Relaxed structures from a DFT study of CF adsorbed on bare NiSi(010), in the setting Pnma, whose b is the shortest axis

They can include metastable forms and reference structures, such as a clean host or a free molecule. Learned potentials proposed many of the starting structures, and made any amorphous part.

A slab (1 C, 1 F, 40 Ni and 40 Si atoms), relaxed in r2SCAN+rVV10 with the first 32 atoms held:
82
Lattice="10.1792 0 0 0 11.0949 0 0 0 24" pbc="T T F"
Si 4.181 0.468 5
Si 9.271 0.468 5
Si 1.636 2.305 5
Si 6.726 2.305 5
Ni 5.048 3.819 5
Ni 10.138 3.819 5
Ni 2.503 4.502 5
Ni 7.593 4.502 5
Si 4.181 6.016 5
Si 9.271 6.016 5
Si 1.636 7.853 5
Si 6.726 7.853 5
Ni 5.048 9.367 5
Ni 10.138 9.367 5
Ni 2.503 10.049 5
Ni 7.593 10.049 5
Ni 2.586 1.046 6.674
Ni 7.676 1.046 6.674
Ni 0.041 1.728 6.674
Ni 5.131 1.728 6.674
Si 3.453 3.242 6.674
Si 8.543 3.242 6.674
Si 0.908 5.079 6.674
Si 5.998 5.079 6.674
Ni 2.586 6.593 6.674
Ni 7.676 6.593 6.674
Ni 0.041 7.276 6.674
Ni 5.131 7.276 6.674
Si 3.453 8.79 6.674
Si 8.543 8.79 6.674
Si 0.908 10.627 6.674
Si 5.998 10.627 6.674
Si 4.207 0.429 8.306
Si 9.279 0.447 8.32
Si 1.617 2.35 8.294
Si 6.714 2.343 8.314
Ni 7.584 4.525 8.334
Si 1.621 7.845 8.348
Ni 10.12 9.353 8.335
Ni 2.491 10.035 8.327
Ni 7.587 10.043 8.326
Ni 5.032 3.833 8.36
Ni 10.123 3.838 8.352
Ni 2.492 4.51 8.384
Si 4.168 6.035 8.367
Si 9.257 6.044 8.359
Si 6.72 7.844 8.354
Ni 5.038 9.349 8.357
Ni 2.592 1.034 9.826
Ni 7.679 1.062 9.921
Ni 0.055 1.708 9.981
Ni 5.138 1.69 9.993
Si 3.445 3.156 10.02
Si 8.549 3.224 9.996
Si 0.882 5.102 10.04
Si 6.029 5.095 10.034
Si 3.439 8.81 10.042
Si 8.544 8.822 10.049
Si 0.89 10.643 9.992
Si 6.016 10.645 9.983
Ni 2.561 6.627 10.054
Ni 7.669 6.634 10.058
Ni 0.021 7.278 10.068
Ni 5.113 7.28 10.065
Ni 10.12 3.743 11.547
Ni 5.049 3.759 11.507
Ni 2.444 4.434 11.487
Ni 4.998 9.468 11.534
Si 6.803 2.307 11.639
Ni 7.572 4.445 11.554
Si 4.17 5.836 11.58
Si 6.72 8.024 11.631
Si 1.637 8.079 11.601
Ni 10.064 9.464 11.582
Ni 7.545 10.135 11.567
Ni 2.457 10.193 11.551
Si 4.232 0.514 11.742
Si 9.269 0.508 11.655
Si 1.701 2.256 11.678
Si 9.284 5.87 11.655
C 2.616 0.884 12.611
F 2.381 0.633 13.937

A slab (1 C, 1 F, 40 Ni and 40 Si atoms), relaxed in r2SCAN+rVV10 with the first 32 atoms held:
82
Lattice="10.1792 0 0 0 11.0949 0 0 0 24" pbc="T T F"
Si 4.181 0.468 5
Si 9.271 0.468 5
Si 1.636 2.305 5
Si 6.726 2.305 5
Ni 5.048 3.819 5
Ni 10.138 3.819 5
Ni 2.503 4.502 5
Ni 7.593 4.502 5
Si 4.181 6.016 5
Si 9.271 6.016 5
Si 1.636 7.853 5
Si 6.726 7.853 5
Ni 5.048 9.367 5
Ni 10.138 9.367 5
Ni 2.503 10.049 5
Ni 7.593 10.049 5
Ni 2.586 1.046 6.674
Ni 7.676 1.046 6.674
Ni 0.041 1.728 6.674
Ni 5.131 1.728 6.674
Si 3.453 3.242 6.674
Si 8.543 3.242 6.674
Si 0.908 5.079 6.674
Si 5.998 5.079 6.674
Ni 2.586 6.593 6.674
Ni 7.676 6.593 6.674
Ni 0.041 7.276 6.674
Ni 5.131 7.276 6.674
Si 3.453 8.79 6.674
Si 8.543 8.79 6.674
Si 0.908 10.627 6.674
Si 5.998 10.627 6.674
Si 4.19 0.446 8.319
Si 9.296 0.428 8.306
Si 1.624 2.344 8.313
Si 6.707 2.35 8.293
Ni 2.494 4.526 8.334
Si 6.711 7.845 8.349
Ni 5.03 9.353 8.335
Ni 2.497 10.042 8.325
Ni 7.581 10.035 8.327
Ni 5.033 3.839 8.352
Ni 10.122 3.834 8.36
Ni 7.582 4.51 8.384
Si 4.168 6.045 8.359
Si 9.258 6.036 8.368
Si 1.63 7.843 8.354
Ni 10.127 9.348 8.357
Ni 7.681 1.034 9.826
Ni 2.589 1.062 9.917
Ni 0.049 1.69 9.991
Ni 5.144 1.708 9.979
Si 3.458 3.223 9.995
Si 8.535 3.156 10.019
Si 0.939 5.095 10.035
Si 5.972 5.102 10.04
Si 3.454 8.824 10.05
Si 8.529 8.811 10.043
Si 0.926 10.645 9.982
Si 5.979 10.644 9.992
Ni 2.579 6.635 10.059
Ni 7.651 6.628 10.057
Ni 0.023 7.28 10.066
Ni 5.11 7.279 10.07
Ni 5.03 3.741 11.546
Ni 10.14 3.757 11.506
Ni 7.534 4.433 11.487
Ni 10.089 9.47 11.535
Si 1.716 2.302 11.64
Ni 2.482 4.443 11.555
Si 9.26 5.833 11.58
Si 1.631 8.027 11.633
Si 6.724 8.082 11.6
Ni 4.972 9.468 11.582
Ni 2.454 10.138 11.567
Ni 7.547 10.195 11.552
Si 4.178 0.514 11.656
Si 9.323 0.516 11.742
Si 6.79 2.256 11.677
Si 4.193 5.868 11.656
C 7.707 0.885 12.61
F 7.476 0.635 13.938

A slab (1 C, 1 F, 40 Ni and 40 Si atoms), relaxed in rev-vdW-DF2 with the first 32 atoms held:
82
Lattice="10.2708 0 0 0 11.1947 0 0 0 24.216" pbc="T T F"
Si 4.219 0.472 5.045
Si 9.354 0.472 5.045
Si 1.651 2.326 5.045
Si 6.787 2.326 5.045
Ni 5.093 3.853 5.045
Ni 10.229 3.853 5.045
Ni 2.526 4.543 5.045
Ni 7.661 4.543 5.045
Si 4.219 6.07 5.045
Si 9.354 6.07 5.045
Si 1.651 7.924 5.045
Si 6.787 7.924 5.045
Ni 5.093 9.451 5.045
Ni 10.229 9.451 5.045
Ni 2.526 10.139 5.045
Ni 7.661 10.139 5.045
Ni 2.609 1.055 6.734
Ni 7.745 1.055 6.734
Ni 0.041 1.744 6.734
Ni 5.177 1.744 6.734
Si 3.484 3.271 6.734
Si 8.62 3.271 6.734
Si 0.916 5.125 6.734
Si 6.052 5.125 6.734
Ni 2.609 6.652 6.734
Ni 7.745 6.652 6.734
Ni 0.041 7.341 6.734
Ni 5.177 7.341 6.734
Si 3.484 8.869 6.734
Si 8.62 8.869 6.734
Si 0.916 10.723 6.734
Si 6.052 10.723 6.734
Si 4.235 0.434 8.378
Si 9.349 0.456 8.396
Si 1.615 2.37 8.365
Si 6.761 2.359 8.39
Ni 5.074 3.872 8.43
Ni 10.209 3.876 8.424
Ni 7.648 4.562 8.407
Si 4.191 6.093 8.439
Si 9.325 6.102 8.431
Si 1.622 7.914 8.42
Si 6.764 7.911 8.426
Ni 5.079 9.436 8.43
Ni 10.206 9.44 8.406
Ni 2.51 10.122 8.396
Ni 7.653 10.131 8.396
Ni 2.511 4.547 8.454
Ni 2.611 1.048 9.898
Ni 7.746 1.079 10.015
Ni 0.05 1.717 10.073
Ni 5.181 1.701 10.08
Si 3.485 3.188 10.101
Si 8.633 3.257 10.082
Si 0.897 5.146 10.124
Si 6.084 5.14 10.118
Ni 2.581 6.689 10.135
Ni 7.73 6.7 10.142
Ni 0.017 7.341 10.148
Ni 5.15 7.345 10.149
Si 3.471 8.896 10.131
Si 8.626 8.903 10.132
Si 0.906 10.735 10.072
Si 6.081 10.738 10.066
Ni 5.09 3.802 11.608
Ni 10.212 3.785 11.647
Ni 2.467 4.468 11.588
Ni 7.64 4.488 11.65
Ni 5.039 9.566 11.634
Si 6.851 2.334 11.749
Si 4.196 5.899 11.692
Si 1.643 8.142 11.707
Si 6.763 8.091 11.739
Ni 10.156 9.55 11.677
Ni 7.612 10.216 11.667
Ni 2.471 10.281 11.656
Si 4.254 0.529 11.847
Si 9.347 0.506 11.768
Si 1.705 2.273 11.767
Si 9.36 5.932 11.758
C 2.618 0.89 12.703
F 2.397 0.674 14.05

A slab (1 C, 1 F, 40 Ni and 40 Si atoms), relaxed in vdW-DF2 with the first 32 atoms held:
82
Lattice="10.5823 0 0 0 11.5342 0 0 0 24.9504" pbc="T T F"
Si 4.347 0.486 5.198
Si 9.638 0.486 5.198
Si 1.701 2.396 5.198
Si 6.992 2.396 5.198
Ni 5.248 3.97 5.198
Ni 10.54 3.97 5.198
Ni 2.602 4.68 5.198
Ni 7.894 4.68 5.198
Si 4.347 6.254 5.198
Si 9.638 6.254 5.198
Si 1.701 8.164 5.198
Si 6.992 8.164 5.198
Ni 5.248 9.738 5.198
Ni 10.54 9.738 5.198
Ni 2.602 10.447 5.198
Ni 7.894 10.447 5.198
Ni 2.688 1.087 6.938
Ni 7.98 1.087 6.938
Ni 0.043 1.796 6.938
Ni 5.334 1.796 6.938
Si 3.59 3.37 6.938
Si 8.881 3.37 6.938
Si 0.944 5.28 6.938
Si 6.236 5.28 6.938
Ni 2.688 6.854 6.938
Ni 7.98 6.854 6.938
Ni 0.043 7.564 6.938
Ni 5.334 7.564 6.938
Si 3.59 9.138 6.938
Si 8.881 9.138 6.938
Si 0.944 11.048 6.938
Si 6.236 11.048 6.938
Si 4.362 0.436 8.626
Si 9.617 0.464 8.647
Si 6.949 2.436 8.639
Si 1.641 2.464 8.583
Ni 10.529 9.755 8.647
Ni 2.606 10.403 8.647
Ni 7.906 10.416 8.642
Ni 5.251 4.019 8.678
Ni 10.533 4.023 8.682
Ni 2.606 4.654 8.704
Ni 7.897 4.665 8.659
Si 4.304 6.259 8.678
Si 9.591 6.265 8.667
Si 1.659 8.176 8.652
Si 6.954 8.171 8.661
Ni 5.252 9.755 8.684
Ni 2.662 1.111 10.114
Ni 7.965 1.15 10.33
Si 0.945 11.091 10.34
Si 6.304 11.084 10.346
Ni 0.026 1.729 10.402
Ni 5.32 1.707 10.418
Si 3.61 3.242 10.395
Si 8.919 3.327 10.386
Si 0.944 5.345 10.419
Si 6.264 5.348 10.408
Ni 2.648 6.92 10.415
Ni 7.939 6.936 10.425
Ni 0.002 7.536 10.42
Ni 5.278 7.554 10.44
Si 3.573 9.138 10.438
Si 8.892 9.123 10.42
Ni 10.562 3.929 11.925
Ni 5.249 3.963 11.881
Ni 2.569 4.587 11.859
Ni 7.887 4.636 11.911
Ni 10.484 9.836 11.933
Ni 5.194 9.889 11.921
Ni 2.54 10.579 11.94
Si 4.296 6.071 12.04
Si 1.68 8.409 12.041
Ni 7.86 10.468 11.951
Si 9.605 0.439 12.112
Si 1.761 2.365 12.071
Si 7.024 2.488 12.076
Si 9.642 6.079 12.077
Si 6.92 8.354 12.084
Si 4.342 0.507 12.24
C 2.687 0.967 12.995
F 2.393 0.735 14.362

A slab (1 C, 1 F, 40 Ni and 40 Si atoms), relaxed in RPBE with the first 32 atoms held:
82
Lattice="10.3644 0 0 0 11.2968 0 0 0 24.4368" pbc="T T F"
Si 4.257 0.476 5.091
Si 9.44 0.476 5.091
Si 1.666 2.347 5.091
Si 6.848 2.347 5.091
Ni 5.14 3.889 5.091
Ni 10.322 3.889 5.091
Ni 2.549 4.584 5.091
Ni 7.731 4.584 5.091
Si 4.257 6.125 5.091
Si 9.44 6.125 5.091
Si 1.666 7.996 5.091
Si 6.848 7.996 5.091
Ni 5.14 9.537 5.091
Ni 10.322 9.537 5.091
Ni 2.549 10.232 5.091
Ni 7.731 10.232 5.091
Ni 2.633 1.065 6.795
Ni 7.816 1.065 6.795
Ni 0.042 1.759 6.795
Ni 5.224 1.759 6.795
Si 3.516 3.301 6.795
Si 8.699 3.301 6.795
Si 0.924 5.171 6.795
Si 6.107 5.171 6.795
Ni 2.633 6.713 6.795
Ni 7.816 6.713 6.795
Ni 0.042 7.408 6.795
Ni 5.224 7.408 6.795
Si 3.516 8.95 6.795
Si 8.699 8.95 6.795
Si 0.924 10.82 6.795
Si 6.107 10.82 6.795
Si 4.285 0.42 8.441
Si 1.647 2.409 8.428
Si 6.836 2.402 8.449
Si 9.453 0.439 8.457
Ni 5.122 3.914 8.509
Ni 10.303 3.915 8.502
Ni 2.535 4.6 8.536
Ni 7.721 4.615 8.485
Si 4.242 6.153 8.522
Si 9.423 6.162 8.513
Si 1.65 7.982 8.503
Si 6.839 7.98 8.508
Ni 5.125 9.511 8.511
Ni 10.302 9.515 8.487
Ni 2.533 10.209 8.474
Ni 7.723 10.217 8.473
Ni 2.64 1.055 9.971
Ni 7.819 1.081 10.059
Ni 0.059 1.735 10.132
Ni 5.235 1.721 10.135
Si 3.512 3.213 10.188
Si 8.703 3.276 10.165
Si 0.899 5.187 10.229
Si 6.147 5.181 10.222
Ni 2.602 6.751 10.249
Si 3.497 8.981 10.237
Si 8.704 8.998 10.238
Si 0.909 10.839 10.163
Si 6.125 10.841 10.151
Ni 7.803 6.763 10.256
Ni 0.013 7.408 10.261
Ni 5.198 7.412 10.261
Ni 5.15 3.8 11.71
Ni 2.485 4.49 11.7
Ni 5.08 9.675 11.748
Si 6.94 2.307 11.839
Ni 10.305 3.778 11.756
Ni 7.71 4.495 11.767
Si 4.243 5.906 11.763
Si 9.446 5.943 11.845
Si 6.833 8.212 11.82
Si 1.646 8.254 11.79
Ni 10.238 9.674 11.798
Ni 2.491 10.399 11.775
Ni 7.679 10.355 11.775
Si 4.288 0.56 11.916
Si 9.43 0.561 11.857
Si 1.74 2.267 11.857
C 2.67 0.911 12.835
F 2.501 0.745 14.203

A slab (40 Ni and 40 Si atoms), relaxed in rev-vdW-DF2 with the first 32 atoms held:
80
Lattice="10.2708 0 0 0 11.1947 0 0 0 24.216" pbc="T T F"
Si 4.219 0.472 5.045
Si 9.354 0.472 5.045
Si 1.651 2.326 5.045
Si 6.787 2.326 5.045
Ni 5.093 3.853 5.045
Ni 10.229 3.853 5.045
Ni 2.526 4.543 5.045
Ni 7.661 4.543 5.045
Si 4.219 6.07 5.045
Si 9.354 6.07 5.045
Si 1.651 7.924 5.045
Si 6.787 7.924 5.045
Ni 5.093 9.451 5.045
Ni 10.229 9.451 5.045
Ni 2.526 10.139 5.045
Ni 7.661 10.139 5.045
Ni 2.609 1.055 6.734
Ni 7.745 1.055 6.734
Ni 0.041 1.744 6.734
Ni 5.177 1.744 6.734
Si 3.484 3.271 6.734
Si 8.62 3.271 6.734
Si 0.916 5.125 6.734
Si 6.052 5.125 6.734
Ni 2.609 6.652 6.734
Ni 7.745 6.652 6.734
Ni 0.041 7.341 6.734
Ni 5.177 7.341 6.734
Si 3.484 8.869 6.734
Si 8.62 8.869 6.734
Si 0.916 10.723 6.734
Si 6.052 10.723 6.734
Si 4.199 0.462 8.404
Si 9.334 0.462 8.405
Si 1.63 2.336 8.404
Si 6.766 2.336 8.404
Ni 5.079 3.858 8.414
Ni 10.214 3.857 8.415
Ni 2.511 4.545 8.412
Ni 7.647 4.545 8.413
Si 4.198 6.069 8.41
Si 9.334 6.069 8.411
Si 1.631 7.924 8.411
Si 6.767 7.924 8.411
Ni 5.079 9.448 8.413
Ni 10.215 9.448 8.413
Ni 2.51 10.136 8.415
Ni 7.646 10.136 8.414
Ni 2.596 1.075 10.076
Ni 7.73 1.075 10.078
Ni 0.027 1.722 10.077
Ni 5.163 1.722 10.076
Si 3.492 3.266 10.099
Si 8.627 3.266 10.101
Si 0.928 5.125 10.11
Si 6.064 5.125 10.109
Ni 2.597 6.673 10.095
Ni 7.732 6.672 10.095
Ni 0.029 7.319 10.096
Ni 5.164 7.319 10.094
Si 3.495 8.866 10.109
Si 8.631 8.866 10.109
Si 0.923 10.727 10.102
Si 6.059 10.726 10.102
Ni 5.058 3.846 11.649
Si 4.228 0.407 11.736
Si 9.36 0.407 11.736
Si 1.661 2.39 11.735
Si 6.795 2.391 11.735
Ni 10.194 3.845 11.651
Ni 2.491 4.527 11.654
Ni 7.625 4.527 11.656
Si 4.225 5.982 11.736
Si 9.359 5.98 11.737
Si 1.656 8.011 11.736
Si 6.792 8.009 11.735
Ni 5.057 9.464 11.655
Ni 10.192 9.465 11.655
Ni 2.49 10.146 11.65
Ni 7.624 10.145 11.651
